Relaxed structures from a DFT study of the Σ13 (431)[-111] symmetric tilt grain boundary in rock-salt TiN

They can include metastable forms and reference structures, such as a clean host or a free molecule. Learned potentials proposed many of the starting structures, and made any amorphous part.

One form of the boundary (60 N and 60 Ti atoms), relaxed in r2SCAN:
120
Lattice="7.3304 0 0 2.4434 6.2296 0 0 0 25.9723" pbc="T T T"
N 8.571 4.546 0.211
Ti 4.913 4.551 0.212
Ti 0.013 0.007 0.62
N 6.126 6.227 0.621
N 1.244 1.672 1.028
Ti 4.892 1.677 1.04
Ti 2.453 3.359 1.434
N 6.129 3.346 1.468
N 3.682 5.031 1.87
Ti 7.333 5.045 1.866
Ti 2.473 0.464 2.27
N 6.128 0.465 2.287
N 3.699 2.14 2.689
Ti 7.342 2.135 2.718
N 8.563 3.837 3.1
Ti 4.892 3.855 3.14
Ti 2.49 5.494 3.541
N 6.113 5.508 3.558
N 1.248 0.949 3.96
Ti 4.925 0.888 3.98
Ti 2.486 2.643 4.31
N 6.135 2.632 4.318
Ti 7.455 4.275 4.727
N 3.677 4.347 4.827
Ti 4.835 6.072 5.193
N 8.534 5.956 5.31
N 3.668 1.407 5.627
Ti 7.27 1.488 5.649
Ti 4.869 2.994 5.826
N 1.261 3.146 5.857
Ti 2.495 4.873 6.397
N 1.167 0.327 7.043
Ti 2.313 2.002 7.14
N 6.008 2.009 7.131
Ti 4.716 0.316 7.346
N 6.026 4.841 7.773
N 1.195 3.034 8.419
Ti 4.926 3.237 8.425
N 3.627 1.449 8.644
Ti 7.217 1.41 8.568
Ti 4.825 5.969 9.041
N 8.48 6.006 8.963
Ti 7.413 4.307 9.325
N 3.659 4.325 9.525
N 6.108 2.628 9.907
Ti 2.459 2.661 9.896
N 1.185 0.947 10.289
Ti 4.815 0.953 10.284
Ti 2.419 5.49 10.633
N 6.077 5.521 10.676
N 8.52 3.849 11.116
Ti 4.901 3.869 11.185
Ti 7.314 2.146 11.504
N 3.65 2.165 11.569
N 6.088 0.482 11.941
Ti 2.409 0.48 11.978
N 3.632 5.042 12.361
Ti 7.295 5.059 12.35
N 6.111 3.349 12.795
Ti 2.425 3.367 12.769
N 1.202 1.683 13.197
Ti 4.861 1.679 13.198
N 3.647 0.002 13.607
Ti 9.76 6.222 13.606
Ti 4.882 4.553 14.027
N 8.53 4.558 14.014
Ti 7.321 2.87 14.42
N 3.645 2.884 14.454
Ti 2.44 1.184 14.852
N 6.091 1.198 14.856
N 3.646 5.765 15.274
Ti 7.301 5.765 15.256
Ti 2.432 4.094 15.704
N 6.074 4.09 15.676
N 1.211 2.392 16.086
Ti 4.882 2.374 16.127
N 3.661 0.721 16.544
Ti 7.284 0.736 16.527
N 8.526 5.281 16.946
Ti 4.849 5.341 16.966
N 3.639 3.597 17.305
Ti 7.287 3.587 17.296
Ti 2.319 1.955 17.713
N 6.097 1.883 17.813
Ti 4.938 0.158 18.179
N 1.24 0.274 18.296
Ti 2.504 4.741 18.635
N 6.106 4.823 18.613
N 8.513 3.084 18.843
Ti 4.905 3.236 18.812
Ti 7.279 1.356 19.383
N 8.607 5.903 20.029
N 3.766 4.221 20.117
Ti 7.461 4.228 20.127
Ti 5.058 5.913 20.332
N 3.747 1.388 20.759
Ti 4.847 2.993 21.411
N 8.578 3.195 21.405
Ti 2.557 4.819 21.554
N 6.147 4.78 21.63
N 1.294 0.224 21.949
Ti 4.949 0.26 22.027
Ti 2.36 1.922 22.311
N 6.115 1.904 22.511
N 3.666 3.601 22.893
Ti 7.315 3.569 22.882
Ti 4.959 5.277 23.27
N 8.589 5.283 23.275
Ti 7.354 0.74 23.62
N 3.696 0.709 23.662
N 1.254 2.381 24.102
Ti 4.873 2.36 24.171
Ti 2.46 4.083 24.49
N 6.124 4.064 24.555
N 3.685 5.748 24.928
Ti 7.364 5.749 24.964
Ti 2.479 1.171 25.337
N 6.142 1.188 25.347
N 3.663 2.881 25.782
Ti 7.349 2.863 25.755

One form of the boundary (58 N and 58 Ti atoms), relaxed in r2SCAN:
116
Lattice="7.3304 0 0 2.4434 6.2296 0 0 0 24.9442" pbc="T T T"
N 4.894 5.666 0.011
Ti 8.548 5.67 0.018
Ti 3.664 1.131 0.458
N 7.315 1.124 0.45
Ti 1.195 2.806 0.861
N 4.876 2.796 0.878
N 2.454 4.469 1.252
Ti 6.091 4.466 1.296
Ti 3.685 6.182 1.634
N 7.312 6.167 1.691
N 2.424 1.601 2.135
Ti 6.111 1.58 2.163
Ti 3.618 3.25 2.548
N 7.304 3.275 2.532
N 4.889 4.955 2.888
Ti 8.559 4.971 2.869
N 7.312 0.419 3.305
Ti 3.715 0.416 3.481
Ti 1.17 2.064 3.797
N 4.861 2.054 3.928
N 2.411 3.753 4.141
Ti 6.018 3.751 4.205
Ti 3.69 5.525 4.369
N 7.369 5.458 4.422
N 2.301 0.905 5.081
Ti 3.525 2.601 5.558
N 7.22 2.609 5.648
N 4.78 4.318 5.637
Ti 8.426 4.288 5.634
Ti 5.779 0.951 5.658
Ti 3.62 5.309 6.943
N 7.356 5.393 6.892
N 2.419 3.673 7.122
Ti 6.008 3.699 7.081
N 4.827 1.971 7.319
Ti 1.148 2.044 7.494
Ti 3.79 0.309 7.97
N 7.341 0.346 7.956
N 4.901 4.871 8.403
Ti 8.576 4.896 8.411
Ti 3.654 3.151 8.732
N 7.334 3.182 8.739
N 2.429 1.515 9.15
Ti 6.156 1.484 9.13
Ti 3.707 6.079 9.649
N 7.324 6.078 9.613
N 2.469 4.379 10.032
Ti 6.101 4.366 9.991
Ti 1.231 2.7 10.413
N 4.892 2.706 10.414
N 7.332 1.04 10.833
Ti 3.67 1.061 10.841
N 4.912 5.576 11.275
Ti 8.545 5.59 11.258
Ti 3.654 3.916 11.687
N 7.338 3.908 11.674
N 2.452 2.232 12.09
Ti 6.131 2.234 12.094
Ti 1.225 0.56 12.49
N 4.88 0.564 12.483
N 2.459 5.106 12.922
Ti 6.109 5.098 12.93
Ti 8.578 3.424 13.333
N 4.898 3.433 13.35
N 7.32 1.761 13.724
Ti 3.683 1.763 13.768
Ti 6.088 0.048 14.106
N 2.462 0.063 14.163
Ti 3.663 4.65 14.635
N 7.35 4.629 14.607
N 2.47 2.955 15.004
Ti 6.156 2.979 15.02
Ti 1.215 1.258 15.341
N 4.884 1.275 15.36
N 2.462 5.811 15.777
Ti 6.059 5.814 15.953
Ti 8.604 4.166 16.269
N 4.913 4.176 16.4
N 7.362 2.476 16.613
Ti 3.756 2.478 16.677
Ti 6.084 0.705 16.841
N 2.405 0.771 16.894
N 7.472 5.325 17.553
Ti 6.249 3.628 18.03
Ti 1.348 1.942 18.106
N 4.994 1.912 18.109
N 2.553 3.62 18.12
Ti 3.995 5.278 18.13
N 2.418 0.836 19.364
Ti 6.154 0.92 19.415
Ti 3.766 2.53 19.553
N 7.355 2.557 19.594
N 4.946 4.259 19.791
Ti 8.626 4.186 19.966
N 2.433 5.883 20.428
Ti 5.984 5.92 20.442
Ti 1.198 1.333 20.883
N 4.872 1.359 20.875
N 2.44 3.048 21.211
Ti 6.12 3.079 21.204
Ti 3.618 4.745 21.602
N 7.345 4.715 21.622
N 2.45 0.152 22.085
Ti 6.067 0.151 22.121
Ti 3.673 1.864 22.463
N 7.305 1.85 22.504
N 4.881 3.524 22.886
Ti 8.542 3.53 22.885
N 2.442 5.19 23.305
Ti 6.103 5.169 23.313
Ti 1.229 0.64 23.73
N 4.861 0.653 23.747
N 2.435 2.322 24.146
Ti 6.12 2.314 24.159
Ti 3.643 3.995 24.566
N 7.322 3.997 24.562

One form of the boundary (58 N and 58 Ti atoms), relaxed in r2SCAN:
116
Lattice="7.3304 0 0 2.4434 6.2296 0 0 0 25.0794" pbc="T T T"
Ti 3.682 1.221 0.404
N 7.336 1.218 0.417
Ti 1.222 2.902 0.807
N 4.892 2.893 0.828
N 2.472 4.562 1.221
Ti 6.111 4.573 1.25
N 4.899 0.027 1.654
Ti 1.223 0.055 1.662
N 2.451 1.7 2.083
Ti 6.114 1.695 2.1
Ti 3.673 3.322 2.527
N 7.334 3.37 2.485
Ti 8.595 5.03 2.853
N 4.906 5.05 2.86
Ti 3.714 0.477 3.41
N 7.307 0.518 3.35
Ti 1.21 2.17 3.757
N 4.886 2.153 3.82
N 2.444 3.833 4.124
Ti 6.068 3.892 4.168
N 7.39 5.533 4.42
Ti 3.758 5.584 4.402
N 2.396 0.999 5.015
Ti 6.136 1.026 4.95
Ti 3.519 2.635 5.471
N 7.274 2.649 5.568
N 4.799 4.344 5.647
Ti 8.42 4.316 5.651
Ti 3.588 5.211 7.006
N 7.28 5.205 6.979
N 2.4 3.589 7.12
Ti 5.98 3.593 7.077
N 4.804 1.91 7.426
Ti 1.149 1.948 7.509
Ti 3.807 0.239 7.986
N 7.344 0.243 8.028
N 4.885 4.764 8.434
Ti 8.543 4.815 8.432
Ti 3.621 3.067 8.776
N 7.318 3.068 8.766
N 2.41 1.421 9.162
Ti 6.142 1.387 9.152
N 7.302 5.988 9.644
Ti 3.687 5.985 9.698
Ti 6.081 4.267 10.031
N 2.441 4.286 10.073
Ti 1.215 2.605 10.444
N 4.875 2.613 10.45
N 7.312 0.949 10.87
Ti 3.642 0.979 10.851
N 4.902 5.48 11.305
Ti 8.527 5.498 11.284
Ti 3.633 3.815 11.724
N 7.319 3.811 11.706
N 2.431 2.134 12.121
Ti 6.114 2.129 12.125
Ti 1.219 0.454 12.512
N 4.872 0.461 12.53
Ti 6.092 5.009 12.944
N 2.437 5.012 12.957
Ti 8.552 3.327 13.347
N 4.882 3.336 13.367
Ti 3.663 1.657 13.79
N 7.302 1.668 13.76
N 4.874 6.203 14.194
Ti 8.551 6.175 14.201
Ti 3.659 4.535 14.64
N 7.323 4.53 14.623
N 2.44 2.859 15.024
Ti 6.101 2.907 15.066
Ti 1.178 1.2 15.392
N 4.868 1.18 15.4
N 2.467 5.712 15.89
Ti 6.06 5.753 15.95
Ti 8.564 4.059 16.297
N 4.888 4.076 16.359
Ti 3.706 2.337 16.707
N 7.329 2.397 16.664
Ti 6.016 0.646 16.942
N 2.383 0.696 16.96
Ti 3.638 5.204 17.49
N 7.378 5.231 17.555
Ti 6.254 3.595 18.011
N 2.5 3.58 18.108
Ti 1.353 1.913 18.191
N 4.975 1.885 18.187
N 2.493 1.024 19.518
Ti 6.186 1.019 19.546
Ti 3.793 2.637 19.617
N 7.374 2.641 19.66
N 4.97 4.319 19.965
Ti 8.625 4.282 20.048
Ti 5.967 5.991 20.526
N 2.429 5.987 20.567
Ti 1.231 1.414 20.971
N 4.888 1.466 20.974
N 2.455 3.161 21.305
Ti 6.153 3.163 21.316
Ti 3.632 4.843 21.692
N 7.364 4.809 21.702
N 2.472 0.242 22.184
Ti 6.086 0.244 22.237
N 7.333 1.944 22.612
Ti 3.693 1.963 22.57
N 4.899 3.616 22.99
Ti 8.559 3.625 22.984
N 2.462 5.28 23.409
Ti 6.131 5.25 23.391
Ti 1.246 0.732 23.824
N 4.872 0.749 23.845
N 2.455 2.419 24.245
Ti 6.141 2.415 24.264
Ti 3.66 4.101 24.665
N 7.342 4.096 24.661
N 4.901 5.769 25.07
Ti 8.555 5.775 25.052

One form of the boundary (114 N and 114 Ti atoms), relaxed in r2SCAN:
228
Lattice="12.2173 -6.2296 0 2.4434 6.2296 0 0 0 24.6746" pbc="T T T"
N 7.312 -2.625 0.123
Ti 10.996 -2.634 0.097
N 2.453 3.603 0.12
Ti 6.107 3.612 0.129
Ti 8.559 -0.957 0.515
N 12.208 -0.95 0.516
Ti 3.676 5.29 0.517
N 4.899 -0.96 0.551
Ti 10.985 -5.502 0.915
N 9.771 0.724 0.924
N 2.467 0.717 0.952
Ti 6.098 0.733 0.981
N 12.239 -3.826 1.32
Ti 8.52 -3.81 1.354
Ti 3.676 2.411 1.383
N 7.342 2.393 1.377
Ti 13.447 -2.12 1.748
Ti 6.102 -2.154 1.814
N 9.758 -2.139 1.76
N 4.901 4.079 1.801
N 7.316 -0.48 2.213
Ti 10.977 -0.481 2.195
N 2.441 5.761 2.175
Ti 3.685 -0.524 2.265
Ti 1.227 1.181 2.591
N 4.905 1.195 2.606
Ti 8.577 1.161 2.604
N 12.218 1.198 2.563
Ti 11.025 -3.327 2.915
N 2.441 2.893 2.991
N 7.296 -3.335 3.061
Ti 6.165 2.832 3.132
N 12.195 -1.657 3.438
Ti 3.659 4.567 3.449
N 4.882 -1.705 3.542
Ti 8.561 -1.695 3.487
Ti 13.412 -0.017 3.841
N 2.437 -0.01 3.875
Ti 6.053 0.035 3.938
N 9.765 -0.004 3.853
Ti 11.028 1.707 4.139
N 12.225 -4.523 4.156
N 7.383 1.661 4.216
Ti 3.758 1.757 4.221
N 9.784 -2.825 4.583
Ti 1.339 3.376 4.602
Ti 6.13 -2.853 4.659
N 4.85 3.402 4.663
Ti 10.903 -1.118 5.139
Ti 3.478 -1.236 5.172
N 2.363 5.054 5.249
N 7.265 -1.259 5.296
N 12.193 0.515 5.438
N 4.785 0.424 5.468
Ti 8.396 0.402 5.466
Ti 1.127 0.546 5.466
Ti 10.917 -4.074 5.592
N 2.456 2.246 5.678
N 7.271 1.183 6.848
N 12.121 -5.005 6.892
N 2.329 -0.509 6.903
Ti 5.967 -0.422 6.911
N 9.734 -0.442 6.939
Ti 3.545 1.126 6.876
Ti 10.918 1.21 6.924
Ti 3.307 3.976 6.895
Ti 13.349 -0.516 6.969
N 4.821 -2.117 7.349
N 12.104 -2.158 7.404
Ti 8.541 -2.071 7.431
Ti 6.235 2.445 7.894
N 9.806 2.436 7.948
Ti 11.068 -3.768 8.124
N 2.467 2.369 8.09
Ti 1.141 0.676 8.326
N 4.885 0.705 8.327
Ti 8.534 0.767 8.307
N 12.203 0.702 8.362
N 7.326 -0.974 8.644
N 2.415 5.213 8.608
Ti 3.621 -1.024 8.696
Ti 10.954 -0.957 8.691
Ti 6.144 -2.648 9.047
Ti 13.496 -2.657 9.05
N 9.725 -2.606 9.125
N 4.891 3.578 9.106
N 7.314 1.938 9.538
Ti 8.548 -4.3 9.639
N 12.226 -4.336 9.622
Ti 3.724 1.945 9.585
Ti 6.104 0.217 9.902
N 2.443 0.209 9.961
N 9.766 0.238 9.985
Ti 13.373 0.203 9.974
N 4.884 -1.44 10.341
Ti 3.66 4.75 10.305
Ti 8.548 -1.438 10.367
N 12.201 -1.449 10.375
N 7.319 -3.097 10.797
Ti 10.993 -3.077 10.831
N 2.438 3.101 10.787
Ti 6.128 3.123 10.799
N 9.777 -4.8 11.239
Ti 1.213 1.404 11.181
N 4.915 1.416 11.209
Ti 8.539 1.442 11.2
Ti 3.661 -0.255 11.619
N 7.329 -0.241 11.625
N 2.441 5.967 11.602
Ti 10.973 -0.238 11.653
Ti 6.108 -1.916 12.015
Ti 13.459 -1.933 12.033
N 4.891 4.3 12.015
N 9.756 -1.916 12.057
Ti 3.665 2.634 12.434
Ti 8.553 -3.612 12.466
N 12.208 -3.603 12.457
N 7.349 2.625 12.461
Ti 10.984 -5.29 12.854
N 2.452 0.95 12.853
Ti 6.101 0.957 12.852
N 9.762 0.96 12.888
N 4.89 -0.724 13.262
Ti 8.563 -0.733 13.319
N 12.193 -0.717 13.289
Ti 3.676 5.502 13.253
N 7.319 -2.393 13.714
Ti 10.984 -2.411 13.721
N 2.422 3.826 13.658
Ti 6.14 3.81 13.692
N 9.76 -4.079 14.138
Ti 1.214 2.12 14.085
N 4.902 2.139 14.097
Ti 8.558 2.154 14.152
N 12.22 -5.761 14.513
Ti 3.684 0.481 14.533
N 7.345 0.48 14.55
Ti 10.975 0.524 14.602
N 2.443 -1.198 14.9
Ti 6.084 -1.161 14.941
N 9.756 -1.195 14.944
Ti 13.434 -1.181 14.928
N 12.219 -2.893 15.328
Ti 3.636 3.327 15.252
N 7.364 3.335 15.398
Ti 8.495 -2.832 15.469
Ti 11.002 -4.567 15.787
N 2.466 1.657 15.775
Ti 6.099 1.695 15.824
N 9.779 1.705 15.879
Ti 1.248 0.017 16.178
N 4.895 0.004 16.19
N 12.224 0.01 16.213
Ti 8.608 -0.035 16.275
Ti 3.633 -1.707 16.476
N 2.436 4.523 16.493
Ti 10.903 -1.757 16.558
N 7.278 -1.661 16.553
Ti 13.322 -3.376 16.939
N 4.876 2.825 16.92
N 9.811 -3.402 17.001
Ti 8.531 2.853 16.996
Ti 3.758 1.118 17.476
Ti 11.182 1.236 17.51
N 12.297 -5.054 17.586
N 7.396 1.259 17.633
N 2.468 -0.515 17.775
Ti 13.534 -0.546 17.804
Ti 6.264 -0.402 17.803
N 9.875 -0.424 17.805
Ti 3.744 4.074 17.929
N 12.205 -2.246 18.015
Ti 11.354 -3.976 19.233
N 7.39 -1.183 19.186
Ti 11.115 -1.126 19.213
Ti 8.694 0.422 19.249
N 12.332 0.509 19.241
N 2.54 5.005 19.229
Ti 3.743 -1.21 19.261
N 4.927 0.442 19.276
Ti 1.312 0.516 19.306
N 9.84 2.117 19.686
N 2.556 2.158 19.741
Ti 6.12 2.071 19.768
Ti 8.425 -2.445 20.231
N 4.855 -2.436 20.286
N 12.194 -2.369 20.427
Ti 3.592 3.768 20.461
Ti 6.126 -0.767 20.644
N 2.457 -0.702 20.699
N 9.776 -0.705 20.665
Ti 13.519 -0.676 20.663
N 12.246 -5.213 20.945
Ti 3.706 0.957 21.028
N 7.335 0.974 20.981
Ti 11.039 1.024 21.034
N 9.77 -3.578 21.443
Ti 8.517 2.648 21.384
Ti 1.165 2.657 21.387
N 4.935 2.606 21.463
N 7.347 -1.938 21.875
Ti 10.936 -1.945 21.923
N 2.435 4.336 21.959
Ti 6.113 4.3 21.976
Ti 8.557 -0.217 22.239
Ti 1.287 -0.203 22.312
N 4.895 -0.238 22.323
N 12.218 -0.209 22.298
Ti 11 -4.75 22.643
N 2.459 1.449 22.712
Ti 6.112 1.438 22.704
N 9.776 1.44 22.678
Ti 8.533 -3.123 23.136
N 12.223 -3.101 23.125
N 7.342 3.097 23.135
Ti 3.667 3.077 23.169
Ti 6.121 -1.442 23.537
N 9.746 -1.416 23.546
Ti 13.448 -1.404 23.519
N 4.884 4.8 23.577
N 12.22 -5.967 23.939
Ti 3.688 0.238 23.99
N 7.332 0.241 23.962
Ti 11 0.255 23.956
N 9.77 -4.3 24.352
Ti 1.202 1.933 24.37
N 4.905 1.916 24.394
Ti 8.553 1.916 24.353

The cleaved cell (60 N and 60 Ti atoms, net moment 1.1 μB), relaxed in r2SCAN:
120
Lattice="7.3304 0 0 2.4434 6.2296 0 0 0 38.9723" pbc="T T F"
N 1.085 2.296 6.395
Ti 7.213 0.831 6.867
N 8.505 5.379 7.091
Ti 7.492 3.693 7.458
N 6.058 1.962 7.844
Ti 2.253 1.923 7.873
N 1.168 0.293 8.261
Ti 4.888 0.221 8.377
N 6.13 4.807 8.635
Ti 2.417 4.897 8.717
Ti 4.967 3.161 9.088
N 8.552 3.155 9.07
N 3.642 1.478 9.456
Ti 7.298 1.497 9.581
Ti 4.864 6.005 9.829
N 8.529 6.024 9.932
N 3.662 4.348 10.314
Ti 7.345 4.329 10.368
Ti 2.463 2.658 10.691
N 6.061 2.693 10.749
N 1.224 0.993 11.173
Ti 4.845 1 11.151
Ti 2.436 5.546 11.579
N 6.088 5.547 11.563
Ti 4.859 3.887 11.977
N 8.545 3.867 12.001
N 3.651 2.197 12.398
Ti 7.306 2.203 12.405
Ti 2.425 0.519 12.838
N 6.091 0.517 12.824
N 3.647 5.07 13.23
Ti 7.308 5.085 13.252
Ti 2.417 3.403 13.63
N 6.095 3.394 13.646
N 1.206 1.716 14.065
Ti 4.872 1.71 14.082
N 3.645 0.041 14.476
Ti 7.324 0.029 14.489
Ti 4.886 4.585 14.89
N 8.535 4.591 14.896
N 3.647 2.916 15.318
Ti 7.328 2.905 15.303
Ti 2.442 1.22 15.716
N 6.093 1.233 15.726
N 3.65 5.797 16.145
Ti 7.296 5.798 16.119
N 6.076 4.121 16.545
Ti 2.434 4.122 16.572
N 1.213 2.425 16.958
Ti 4.874 2.411 16.992
N 3.663 0.755 17.414
Ti 7.282 0.77 17.392
N 8.527 5.315 17.817
Ti 4.855 5.372 17.831
N 3.64 3.629 18.178
Ti 7.29 3.623 18.168
Ti 2.318 1.985 18.582
N 6.1 1.915 18.681
Ti 4.946 0.189 19.059
N 1.241 0.307 19.164
Ti 2.51 4.775 19.508
N 6.107 4.854 19.485
N 8.514 3.116 19.709
Ti 4.908 3.267 19.68
Ti 7.28 1.384 20.257
N 8.61 5.933 20.892
N 3.768 4.25 20.987
Ti 7.461 4.257 20.999
Ti 5.06 5.94 21.217
N 3.752 1.412 21.624
Ti 4.842 3.016 22.279
N 8.579 3.215 22.27
Ti 2.549 4.848 22.429
N 6.15 4.801 22.505
N 1.297 0.246 22.82
Ti 4.95 0.281 22.913
Ti 2.358 1.951 23.19
N 6.113 1.93 23.39
Ti 7.314 3.586 23.749
N 3.67 3.624 23.765
Ti 4.964 5.295 24.132
N 8.588 5.307 24.147
N 3.698 0.732 24.533
Ti 7.371 0.758 24.485
N 1.246 2.412 24.979
Ti 4.888 2.392 25.058
Ti 2.458 4.11 25.34
N 6.125 4.091 25.437
N 3.681 5.774 25.798
Ti 7.362 5.761 25.829
Ti 2.488 1.2 26.19
N 6.133 1.212 26.227
N 3.676 2.9 26.632
Ti 7.351 2.884 26.663
Ti 4.895 4.589 27.07
N 8.576 4.57 27.068
N 3.705 0.006 27.463
Ti 7.323 0.055 27.492
N 1.219 1.705 27.873
Ti 4.896 1.686 27.896
Ti 2.464 3.352 28.228
N 6.15 3.356 28.32
N 3.668 5.047 28.704
Ti 7.36 5.024 28.827
Ti 2.427 0.515 29.019
N 6.146 0.492 29.173
N 3.67 2.184 29.517
Ti 7.307 2.204 29.731
Ti 4.967 3.904 29.944
N 8.586 3.855 29.969
Ti 2.572 5.432 30.301
N 6.094 5.558 30.375
Ti 4.786 1.001 30.662
N 1.244 0.96 30.801
Ti 2.482 2.658 31.045
N 5.998 2.576 31.228
N 3.675 4.338 31.666
Ti 4.928 6.11 31.825
N 3.625 1.438 32.371
Ti 4.741 2.994 32.577
